Relaxed crystal structures

Zr2CoRu (Fm-3m), relaxed in r2SCAN:
{"group": "Fm-3m", "cell": {"a": 6.481}, "sites": [["Zr", "8c", 0.25, 0.25, 0.25], ["Co", "4a", 0, 0, 0], ["Ru", "4b", 0.5, 0.5, 0.5]]}

Zr2RuPd (Fm-3m), relaxed in r2SCAN:
{"group": "Fm-3m", "cell": {"a": 6.598}, "sites": [["Zr", "8c", 0.25, 0.25, 0.25], ["Pd", "4a", 0, 0, 0], ["Ru", "4b", 0.5, 0.5, 0.5]]}

HfZr2Co (Cmcm), relaxed in r2SCAN:
{"group": "Cmcm", "cell": {"a": 3.18, "b": 10.717, "c": 9.222}, "sites": [["Zr", "8f", 0, 0.132, 0.0554], ["Hf", "4c", 0, 0.4173, 0.25], ["Co", "4c", 0, 0.7263, 0.25]]}

HfZr2Au (P42/mmc), relaxed in r2SCAN:
{"group": "P4_2/mmc", "cell": {"a": 5.463, "c": 5.533}, "sites": [["Zr", "4k", 0.2483, 0.5, 0.5], ["Hf", "2e", 0, 0, 0.25], ["Au", "2c", 0, 0.5, 0]]}

Zr2BTe (P63/mmc), relaxed in r2SCAN:
{"group": "P6_3/mmc", "cell": {"a": 3.661, "c": 13.378}, "sites": [["Zr", "4f", "1/3", "2/3", 0.5936], ["Te", "2c", "1/3", "2/3", 0.25], ["B", "2a", 0, 0, 0]]}

Zr2CTe (P63/mmc), relaxed in r2SCAN:
{"group": "P6_3/mmc", "cell": {"a": 3.563, "c": 13.274}, "sites": [["Zr", "4f", "1/3", "2/3", 0.5885], ["Te", "2c", "1/3", "2/3", 0.25], ["C", "2a", 0, 0, 0]]}

Zr2NbAu (P42/mmc), relaxed in r2SCAN:
{"group": "P4_2/mmc", "cell": {"a": 5.421, "c": 5.367}, "sites": [["Zr", "4k", 0.2458, 0.5, 0.5], ["Nb", "2e", 0, 0, 0.25], ["Au", "2c", 0, 0.5, 0]]}

Zr2TiPt (P42/mmc), relaxed in r2SCAN:
{"group": "P4_2/mmc", "cell": {"a": 5.315, "c": 5.329}, "sites": [["Zr", "4k", 0.2451, 0.5, 0.5], ["Ti", "2e", 0, 0, 0.25], ["Pt", "2c", 0, 0.5, 0]]}

HfZr2Al (P4/mmm), relaxed in PBE:
{"group": "P4/mmm", "cell": {"a": 4.369, "c": 4.363}, "sites": [["Zr", "2e", 0, 0.5, 0.5], ["Hf", "1c", 0.5, 0.5, 0], ["Al", "1a", 0, 0, 0]]}

Zr2MoRu (Fm-3m), relaxed in PBE:
{"group": "Fm-3m", "cell": {"a": 6.601}, "sites": [["Zr", "8c", 0.25, 0.25, 0.25], ["Mo", "4a", 0, 0, 0], ["Ru", "4b", 0.5, 0.5, 0.5]]}

ScHfZr2 (P-6m2), relaxed in r2SCAN:
{"group": "P-6m2", "cell": {"a": 3.247, "c": 10.28}, "sites": [["Zr", "2h", "1/3", "2/3", 0.2443], ["Hf", "1a", 0, 0, 0], ["Sc", "1b", 0, 0, 0.5]]}

ScHfZr2 (P-6m2), relaxed in PBE:
{"group": "P-6m2", "cell": {"a": 3.24, "c": 10.286}, "sites": [["Zr", "2h", "1/3", "2/3", 0.2454], ["Hf", "1a", 0, 0, 0], ["Sc", "1b", 0, 0, 0.5]]}

HfZr2Ti (P-6m2), relaxed in PBE:
{"group": "P-6m2", "cell": {"a": 3.166, "c": 10.021}, "sites": [["Zr", "2h", "1/3", "2/3", 0.2597], ["Hf", "1a", 0, 0, 0], ["Ti", "1b", 0, 0, 0.5]]}
